Relaxed structures: P21/m ZrS3(001) on P-3m1 ZrS2(0001)

6 cells of ZrS3(001) on 10 of ZrS2(0001), with [1-10] along [1-100]; the film is strained by +3.2% and +1.1% in the plane and −1.2% along its normal. The learned potential PET-MAD placed the film on the substrate, for up to three pairs of terminations. DFT then relaxed up to 6 Å on each side of the interface, with the rest of the substrate held and the rest of the film rigid, and the same atoms of each slab alone.

The strained slab of P21/m ZrS3(001) alone (108 S and 36 Zr atoms), relaxed in r2SCAN+rVV10:
144
Lattice="0 6.3703 0 -18.3894 0 0 0 0 38.4" pbc="T T F"
S -11.843 0.165 7.458
S -2.648 0.164 7.458
S -13.02 1.866 7.463
S -3.826 1.866 7.463
S -17.973 2.288 7.458
S -8.778 2.288 7.458
S -9.956 3.99 7.463
S -0.761 3.99 7.463
S -14.908 4.411 7.458
S -5.713 4.411 7.458
S -16.085 6.113 7.463
S -6.891 6.113 7.463
Zr -10.898 2.075 9.005
Zr -1.703 2.075 9.006
Zr -17.027 4.198 9.005
Zr -7.833 4.198 9.005
Zr -13.963 6.322 9.005
Zr -4.768 6.322 9.006
S -15.496 2.076 9.887
S -6.301 2.076 9.887
S -12.431 4.199 9.887
S -3.236 4.199 9.887
S -9.366 6.323 9.887
S -0.171 6.323 9.887
S -12.43 1.013 10.847
S -3.235 1.012 10.847
S -9.365 3.136 10.847
S -0.17 3.136 10.847
S -15.495 5.26 10.847
S -6.3 5.259 10.847
Zr -17.027 1.014 11.728
Zr -7.832 1.014 11.728
Zr -13.962 3.138 11.728
Zr -4.767 3.138 11.728
Zr -10.897 5.261 11.728
Zr -1.703 5.261 11.728
S -9.956 0.784 13.283
S -0.762 0.784 13.283
S -14.893 1.222 13.259
S -5.699 1.222 13.259
S -16.086 2.907 13.283
S -6.892 2.907 13.283
S -11.829 3.346 13.259
S -2.634 3.346 13.259
S -13.021 5.031 13.283
S -3.827 5.031 13.283
S -17.958 5.469 13.259
S -8.764 5.469 13.259
S -16.788 0.705 16.305
S -7.593 0.705 16.305
S -12.537 1.14 16.28
S -3.342 1.14 16.28
S -13.723 2.829 16.305
S -4.528 2.829 16.305
S -9.472 3.264 16.28
S -0.277 3.264 16.28
S -10.658 4.952 16.305
S -1.463 4.952 16.305
S -15.602 5.387 16.28
S -6.407 5.387 16.28
Zr -14.654 0.913 17.837
Zr -5.459 0.913 17.837
Zr -11.589 3.037 17.837
Zr -2.394 3.037 17.837
Zr -17.719 5.16 17.837
Zr -8.524 5.16 17.837
S -10.06 0.914 18.719
S -0.865 0.914 18.719
S -16.189 3.038 18.719
S -6.995 3.038 18.719
S -13.125 5.161 18.719
S -3.93 5.161 18.719
S -13.122 1.975 19.678
S -3.928 1.975 19.678
S -10.058 4.098 19.678
S -0.863 4.098 19.678
S -16.187 6.222 19.678
S -6.993 6.222 19.678
Zr -17.722 1.977 20.563
Zr -8.527 1.977 20.563
Zr -14.657 4.1 20.563
Zr -5.462 4.1 20.563
Zr -11.592 6.224 20.563
Zr -2.397 6.224 20.563
S -9.458 0.061 22.094
S -0.264 0.061 22.094
S -10.651 1.747 22.118
S -1.456 1.747 22.118
S -15.588 2.185 22.094
S -6.393 2.185 22.094
S -16.781 3.87 22.118
S -7.586 3.87 22.118
S -12.523 4.308 22.094
S -3.329 4.308 22.094
S -13.716 5.993 22.118
S -4.521 5.993 22.118
S -17.483 1.668 25.14
S -8.288 1.668 25.14
S -13.231 2.103 25.114
S -4.037 2.103 25.114
S -14.418 3.791 25.14
S -5.223 3.791 25.14
S -10.166 4.226 25.114
S -0.972 4.226 25.114
S -11.353 5.915 25.14
S -2.158 5.915 25.14
S -16.296 6.35 25.114
S -7.102 6.35 25.114
Zr -15.348 1.876 26.672
Zr -6.154 1.876 26.672
Zr -12.284 3.999 26.672
Zr -3.089 3.999 26.672
Zr -9.219 6.122 26.672
Zr -0.024 6.122 26.672
S -10.752 1.877 27.565
S -1.557 1.877 27.565
S -16.882 4.001 27.565
S -7.687 4.001 27.565
S -13.817 6.124 27.565
S -4.622 6.124 27.565
S -16.881 0.812 28.504
S -7.686 0.812 28.504
S -13.816 2.936 28.504
S -4.621 2.936 28.504
S -10.751 5.059 28.504
S -1.556 5.059 28.504
Zr -12.285 0.814 29.405
Zr -3.09 0.814 29.405
Zr -9.22 2.937 29.405
Zr -0.025 2.937 29.405
Zr -15.35 5.06 29.405
Zr -6.155 5.06 29.405
S -10.16 1.023 30.943
S -0.966 1.023 30.943
S -16.29 3.146 30.943
S -7.095 3.146 30.943
S -13.225 5.269 30.943
S -4.03 5.269 30.943
S -14.404 0.595 30.957
S -5.21 0.595 30.957
S -11.339 2.718 30.957
S -2.145 2.718 30.957
S -17.469 4.842 30.957
S -8.274 4.842 30.957
